Relaxed structures from a DFT study of Al(CH3CH(CH2)CH3)(CH3O) adsorbed on Al-terminated Al3Ta(110)

They can include metastable forms and reference structures, such as a clean host or a free molecule. Learned potentials proposed many of the starting structures, and made any amorphous part.

A slab (Al67C5H12OTa18), relaxed in rev-vdW-DF2 with the first 48 atoms held:
103
Lattice="10.8783 0 0 -2.7196 12.8247 0 0 0 27.5" pbc="T T F"
Al 1.36 2.138 6
Al 4.079 2.138 6
Al 6.799 2.138 6
Al 9.518 2.138 6
Al -1.36 6.412 6
Al 1.36 6.412 6
Al 4.079 6.412 6
Al 6.799 6.412 6
Al -1.36 10.687 6
Al 1.36 10.687 6
Al 4.079 10.687 6
Al 6.799 10.687 6
Al 0 0 7.36
Ta 2.72 0 7.36
Al 5.439 0 7.36
Ta 8.159 0 7.36
Ta 0 4.275 7.36
Al 2.72 4.275 7.36
Ta 5.439 4.275 7.36
Al 8.159 4.275 7.36
Al 0 8.55 7.36
Ta 2.72 8.55 7.36
Al 5.439 8.55 7.36
Ta 8.159 8.55 7.36
Al 1.36 2.138 8.72
Al 4.079 2.138 8.72
Al 6.799 2.138 8.72
Al 9.518 2.138 8.72
Al -1.36 6.412 8.72
Al 1.36 6.412 8.72
Al 4.079 6.412 8.72
Al 6.799 6.412 8.72
Al -1.36 10.687 8.72
Al 1.36 10.687 8.72
Al 4.079 10.687 8.72
Al 6.799 10.687 8.72
Ta 0 0 10.079
Al 2.72 0 10.079
Ta 5.439 0 10.079
Al 8.159 0 10.079
Al 0 4.275 10.079
Ta 2.72 4.275 10.079
Al 5.439 4.275 10.079
Ta 8.159 4.275 10.079
Ta 0 8.55 10.079
Al 2.72 8.55 10.079
Ta 5.439 8.55 10.079
Al 8.159 8.55 10.079
Al 1.357 2.142 11.394
Al 4.077 2.132 11.42
Al 6.797 2.138 11.418
Al 9.514 2.142 11.411
Al -1.36 6.41 11.414
Al 1.358 6.415 11.417
Al 4.083 6.412 11.414
Al 6.8 6.407 11.412
Al -1.357 10.691 11.39
Al 1.359 10.686 11.43
Al 4.076 10.684 11.396
Al 6.797 10.685 11.408
Ta 8.153 0.002 12.78
Ta -0.005 4.279 12.787
Ta 5.438 4.277 12.787
Ta 8.162 8.543 12.785
Ta 2.73 8.56 12.789
Ta -0.017 12.814 12.831
Al 10.848 0.015 12.967
Al 2.719 4.29 13.02
Al 8.154 4.277 13.01
Al 5.449 8.535 12.993
Al 0.011 8.561 13.022
Al 2.721 12.797 12.975
Al 9.5 2.144 14.048
Al 1.329 2.173 14.011
Al -1.417 10.665 13.989
Al 4.128 10.665 14.007
Al 6.793 10.684 14.047
Al 6.797 2.131 14.064
Al 4.099 2.167 14.06
Al -1.356 6.415 14.054
Al 1.363 6.422 14.059
Al 4.077 6.42 14.055
Al 6.797 6.41 14.053
Al 1.432 10.637 14.148
Al 0.069 12.69 15.543
O 1.198 11.248 15.925
H 7.857 12.699 16.236
H 3.027 11.313 16.932
C 2.008 10.913 17.063
H 10.404 1.369 17.191
H 2.008 1.686 17.18
H 2.06 9.819 17.162
H -1.528 10.766 17.173
C 10.561 0.281 17.265
C 2.197 0.603 17.301
H 6.967 12.67 17.774
H 3.081 0.541 17.966
H 1.561 11.344 17.968
C -1.737 12.779 18
C -1.579 11.265 18.159
H 8.444 10.83 18.698
H -0.665 11.005 18.714
H 0.903 0.386 19.017

A slab (Al67C5H12OTa18), relaxed in rev-vdW-DF2 with the first 48 atoms held:
103
Lattice="10.8783 0 0 -2.7196 12.8247 0 0 0 27.5" pbc="T T F"
Al 1.36 2.138 6
Al 4.079 2.138 6
Al 6.799 2.138 6
Al 9.518 2.138 6
Al -1.36 6.412 6
Al 1.36 6.412 6
Al 4.079 6.412 6
Al 6.799 6.412 6
Al -1.36 10.687 6
Al 1.36 10.687 6
Al 4.079 10.687 6
Al 6.799 10.687 6
Al 0 0 7.36
Ta 2.72 0 7.36
Al 5.439 0 7.36
Ta 8.159 0 7.36
Ta 0 4.275 7.36
Al 2.72 4.275 7.36
Ta 5.439 4.275 7.36
Al 8.159 4.275 7.36
Al 0 8.55 7.36
Ta 2.72 8.55 7.36
Al 5.439 8.55 7.36
Ta 8.159 8.55 7.36
Al 1.36 2.138 8.72
Al 4.079 2.138 8.72
Al 6.799 2.138 8.72
Al 9.518 2.138 8.72
Al -1.36 6.412 8.72
Al 1.36 6.412 8.72
Al 4.079 6.412 8.72
Al 6.799 6.412 8.72
Al -1.36 10.687 8.72
Al 1.36 10.687 8.72
Al 4.079 10.687 8.72
Al 6.799 10.687 8.72
Ta 0 0 10.079
Al 2.72 0 10.079
Ta 5.439 0 10.079
Al 8.159 0 10.079
Al 0 4.275 10.079
Ta 2.72 4.275 10.079
Al 5.439 4.275 10.079
Ta 8.159 4.275 10.079
Ta 0 8.55 10.079
Al 2.72 8.55 10.079
Ta 5.439 8.55 10.079
Al 8.159 8.55 10.079
Al 1.358 2.14 11.383
Al 4.08 2.137 11.41
Al 6.801 2.134 11.398
Al 9.52 2.135 11.432
Al -1.359 6.407 11.421
Al 1.361 6.417 11.393
Al 4.084 6.417 11.415
Al 6.801 6.413 11.417
Al -1.363 10.685 11.418
Al 1.36 10.685 11.411
Al 4.078 10.687 11.412
Al 6.799 10.687 11.417
Ta 8.149 0.007 12.795
Ta 0.016 4.263 12.821
Ta 5.446 4.278 12.783
Ta 2.724 8.559 12.786
Ta 8.158 8.551 12.787
Ta -0.003 12.823 12.781
Al 10.869 0.01 13.021
Al 8.157 4.245 12.973
Al 2.749 4.293 12.974
Al -0.001 8.563 13.017
Al 5.444 8.553 13.014
Al 2.708 12.813 12.994
Al 1.417 2.118 13.974
Al 4.087 2.137 14.049
Al 6.753 2.116 14.016
Al 1.392 6.452 14.008
Al 4.094 6.42 14.059
Al 6.799 6.407 14.064
Al 9.5 6.442 14.061
Al -1.365 10.69 14.058
Al 1.358 10.688 14.054
Al 4.083 10.696 14.051
Al 6.799 10.694 14.06
Al 9.446 2.086 14.155
Al -0.072 4.152 15.517
O 9.721 2.699 15.931
H 2.762 4.359 16.322
H 8.965 1.178 17.128
H 1.675 2.211 17.082
C 9.077 2.271 17.144
C 0.814 4.854 17.148
H 0.84 5.957 17.063
H 8.082 2.736 17.227
C 2.255 4.318 17.31
H 3.27 2.448 17.823
C 2.249 2.858 17.768
H 3.124 6.226 17.919
H 9.694 2.566 18.004
H 0.239 4.645 18.071
C 3.077 5.183 18.27
H 4.109 4.809 18.365
H 1.794 2.77 18.769
H 2.621 5.186 19.274

A slab (Al67C5H12OTa18), relaxed in rev-vdW-DF2 with the first 48 atoms held:
103
Lattice="10.8783 0 0 -2.7196 12.8247 0 0 0 27.5" pbc="T T F"
Al 1.36 2.138 6
Al 4.079 2.138 6
Al 6.799 2.138 6
Al 9.518 2.138 6
Al -1.36 6.412 6
Al 1.36 6.412 6
Al 4.079 6.412 6
Al 6.799 6.412 6
Al -1.36 10.687 6
Al 1.36 10.687 6
Al 4.079 10.687 6
Al 6.799 10.687 6
Al 0 0 7.36
Ta 2.72 0 7.36
Al 5.439 0 7.36
Ta 8.159 0 7.36
Ta 0 4.275 7.36
Al 2.72 4.275 7.36
Ta 5.439 4.275 7.36
Al 8.159 4.275 7.36
Al 0 8.55 7.36
Ta 2.72 8.55 7.36
Al 5.439 8.55 7.36
Ta 8.159 8.55 7.36
Al 1.36 2.138 8.72
Al 4.079 2.138 8.72
Al 6.799 2.138 8.72
Al 9.518 2.138 8.72
Al -1.36 6.412 8.72
Al 1.36 6.412 8.72
Al 4.079 6.412 8.72
Al 6.799 6.412 8.72
Al -1.36 10.687 8.72
Al 1.36 10.687 8.72
Al 4.079 10.687 8.72
Al 6.799 10.687 8.72
Ta 0 0 10.079
Al 2.72 0 10.079
Ta 5.439 0 10.079
Al 8.159 0 10.079
Al 0 4.275 10.079
Ta 2.72 4.275 10.079
Al 5.439 4.275 10.079
Ta 8.159 4.275 10.079
Ta 0 8.55 10.079
Al 2.72 8.55 10.079
Ta 5.439 8.55 10.079
Al 8.159 8.55 10.079
Al 1.36 2.138 11.415
Al 4.081 2.139 11.411
Al 6.799 2.139 11.412
Al 9.521 2.139 11.418
Al -1.361 6.418 11.418
Al 1.357 6.411 11.418
Al 4.074 6.408 11.407
Al 6.797 6.409 11.394
Al -1.362 10.689 11.429
Al 1.358 10.691 11.395
Al 4.079 10.689 11.412
Al 6.801 10.683 11.393
Ta 8.163 0.003 12.782
Ta -0.001 4.274 12.787
Ta 5.433 4.271 12.783
Ta 2.712 8.547 12.781
Ta 8.143 8.562 12.841
Ta 0.012 12.821 12.788
Al 5.453 0.015 12.993
Al 2.713 4.268 13.011
Al 8.158 4.259 13.016
Al 5.409 8.532 12.972
Al 0.003 8.581 12.979
Al -2.711 12.817 13.014
Al 4.078 2.132 14.049
Al 4.059 6.401 14.041
Al 6.768 6.373 14.011
Al 1.413 10.713 14.007
Al 6.742 10.709 13.997
Al 1.362 2.129 14.058
Al 6.8 2.14 14.056
Al 9.523 2.135 14.058
Al -1.34 6.378 14.053
Al 1.36 6.418 14.062
Al 4.074 10.689 14.054
Al -1.278 10.761 14.142
Al 8.29 8.707 15.542
O -1.52 10.185 15.925
H 5.294 8.46 16.32
H 6.611 6.322 16.514
H 0.214 10.003 17.079
C -0.747 10.541 17.084
H -0.554 11.624 17.07
H 4.406 7.222 17.241
C 5.304 7.86 17.247
C 7.826 7.931 17.31
C 6.583 7.034 17.376
H 8.719 7.357 17.629
H -1.309 10.278 17.99
H 5.215 8.559 18.096
H 7.72 8.746 18.052
C 6.552 6.171 18.641
H 5.667 5.516 18.659
H 7.448 5.537 18.71
H 6.521 6.81 19.538

A slab (Al67C5H12OTa18), relaxed in rev-vdW-DF2 with the first 48 atoms held:
103
Lattice="10.8783 0 0 -2.7196 12.8247 0 0 0 27.5" pbc="T T F"
Al 1.36 2.138 6
Al 4.079 2.138 6
Al 6.799 2.138 6
Al 9.518 2.138 6
Al -1.36 6.412 6
Al 1.36 6.412 6
Al 4.079 6.412 6
Al 6.799 6.412 6
Al -1.36 10.687 6
Al 1.36 10.687 6
Al 4.079 10.687 6
Al 6.799 10.687 6
Al 0 0 7.36
Ta 2.72 0 7.36
Al 5.439 0 7.36
Ta 8.159 0 7.36
Ta 0 4.275 7.36
Al 2.72 4.275 7.36
Ta 5.439 4.275 7.36
Al 8.159 4.275 7.36
Al 0 8.55 7.36
Ta 2.72 8.55 7.36
Al 5.439 8.55 7.36
Ta 8.159 8.55 7.36
Al 1.36 2.138 8.72
Al 4.079 2.138 8.72
Al 6.799 2.138 8.72
Al 9.518 2.138 8.72
Al -1.36 6.412 8.72
Al 1.36 6.412 8.72
Al 4.079 6.412 8.72
Al 6.799 6.412 8.72
Al -1.36 10.687 8.72
Al 1.36 10.687 8.72
Al 4.079 10.687 8.72
Al 6.799 10.687 8.72
Ta 0 0 10.079
Al 2.72 0 10.079
Ta 5.439 0 10.079
Al 8.159 0 10.079
Al 0 4.275 10.079
Ta 2.72 4.275 10.079
Al 5.439 4.275 10.079
Ta 8.159 4.275 10.079
Ta 0 8.55 10.079
Al 2.72 8.55 10.079
Ta 5.439 8.55 10.079
Al 8.159 8.55 10.079
Al 1.36 2.138 11.415
Al 4.081 2.139 11.411
Al 6.799 2.139 11.412
Al 9.521 2.139 11.418
Al -1.361 6.418 11.416
Al 1.357 6.411 11.418
Al 4.074 6.408 11.407
Al 6.797 6.409 11.392
Al -1.361 10.688 11.429
Al 1.358 10.691 11.395
Al 4.08 10.688 11.412
Al 6.801 10.683 11.393
Ta 8.164 0.003 12.783
Ta 0 4.273 12.787
Ta 5.434 4.27 12.783
Ta 2.713 8.547 12.781
Ta 8.144 8.56 12.841
Ta 0.013 12.821 12.788
Al 5.454 0.015 12.994
Al 2.714 4.268 13.011
Al 8.158 4.258 13.015
Al 5.41 8.532 12.973
Al 0.004 8.581 12.979
Al -2.711 12.817 13.015
Al 4.078 2.132 14.049
Al -1.338 6.376 14.05
Al 4.06 6.4 14.04
Al 6.769 6.372 14.008
Al 1.414 10.713 14.007
Al 6.744 10.707 13.999
Al 1.363 2.129 14.058
Al 6.801 2.14 14.056
Al 9.524 2.135 14.059
Al 1.361 6.417 14.062
Al 4.076 10.688 14.055
Al -1.278 10.761 14.143
Al 8.307 8.697 15.539
O -1.515 10.181 15.927
H 5.314 8.388 16.366
H 6.687 6.277 16.457
H 0.232 10 17.062
C -0.734 10.531 17.082
H -0.549 11.615 17.078
H 4.47 7.086 17.24
C 6.653 6.954 17.348
C 5.35 7.749 17.265
C 7.869 7.886 17.299
H 8.779 7.331 17.603
H -1.285 10.253 17.99
H 5.249 8.407 18.145
H 7.744 8.684 18.057
H 5.794 5.358 18.574
H 7.575 5.425 18.604
C 6.661 6.037 18.574
H 6.625 6.636 19.499

A slab (Al67C5H12OTa18), relaxed in rev-vdW-DF2 with the first 48 atoms held:
103
Lattice="10.8783 0 0 -2.7196 12.8247 0 0 0 27.5" pbc="T T F"
Al 1.36 2.138 6
Al 4.079 2.138 6
Al 6.799 2.138 6
Al 9.518 2.138 6
Al -1.36 6.412 6
Al 1.36 6.412 6
Al 4.079 6.412 6
Al 6.799 6.412 6
Al -1.36 10.687 6
Al 1.36 10.687 6
Al 4.079 10.687 6
Al 6.799 10.687 6
Al 0 0 7.36
Ta 2.72 0 7.36
Al 5.439 0 7.36
Ta 8.159 0 7.36
Ta 0 4.275 7.36
Al 2.72 4.275 7.36
Ta 5.439 4.275 7.36
Al 8.159 4.275 7.36
Al 0 8.55 7.36
Ta 2.72 8.55 7.36
Al 5.439 8.55 7.36
Ta 8.159 8.55 7.36
Al 1.36 2.138 8.72
Al 4.079 2.138 8.72
Al 6.799 2.138 8.72
Al 9.518 2.138 8.72
Al -1.36 6.412 8.72
Al 1.36 6.412 8.72
Al 4.079 6.412 8.72
Al 6.799 6.412 8.72
Al -1.36 10.687 8.72
Al 1.36 10.687 8.72
Al 4.079 10.687 8.72
Al 6.799 10.687 8.72
Ta 0 0 10.079
Al 2.72 0 10.079
Ta 5.439 0 10.079
Al 8.159 0 10.079
Al 0 4.275 10.079
Ta 2.72 4.275 10.079
Al 5.439 4.275 10.079
Ta 8.159 4.275 10.079
Ta 0 8.55 10.079
Al 2.72 8.55 10.079
Ta 5.439 8.55 10.079
Al 8.159 8.55 10.079
Al 1.359 2.137 11.417
Al 4.08 2.138 11.413
Al 6.798 2.139 11.413
Al 9.521 2.139 11.42
Al -1.361 6.417 11.412
Al 1.357 6.411 11.417
Al 4.074 6.408 11.415
Al 6.797 6.408 11.388
Al -1.362 10.69 11.43
Al 1.357 10.691 11.397
Al 4.078 10.688 11.412
Al 6.8 10.684 11.389
Ta 8.161 0.002 12.782
Ta -0.001 4.275 12.788
Ta 5.434 4.268 12.783
Ta 2.713 8.547 12.783
Ta 8.143 8.558 12.825
Ta 0.009 12.817 12.794
Al 5.45 0.013 12.996
Al 2.714 4.27 13.013
Al 8.158 4.264 13.017
Al 5.408 8.535 12.971
Al 0.004 8.58 12.97
Al -2.712 12.812 13.022
Al -1.339 6.391 14.04
Al 6.761 6.377 13.998
Al 1.405 10.709 14.013
Al 6.738 10.708 13.989
Al 1.359 2.13 14.059
Al 4.075 2.13 14.051
Al 6.8 2.14 14.058
Al 9.521 2.136 14.062
Al 1.361 6.417 14.062
Al 4.063 6.404 14.057
Al -1.29 10.729 14.148
Al 4.071 10.688 14.055
Al 8.189 8.682 15.533
O -1.554 10.119 15.921
H 8.072 5.475 16.471
H 6.266 7.954 17.044
H -0.625 11.633 16.995
C -0.883 10.57 17.109
H 6.488 5.488 17.285
H -0.927 7.06 17.31
C 7.338 8.136 17.252
H 0.038 9.987 17.268
C 7.571 5.602 17.45
H 7.36 9.052 17.876
H -1.549 10.444 17.974
H 7.908 4.774 18.092
C 7.909 6.958 18.071
C -1.459 7.09 18.281
H -1.199 8.036 18.779
H -1.062 6.266 18.893
H 7.434 6.98 19.072
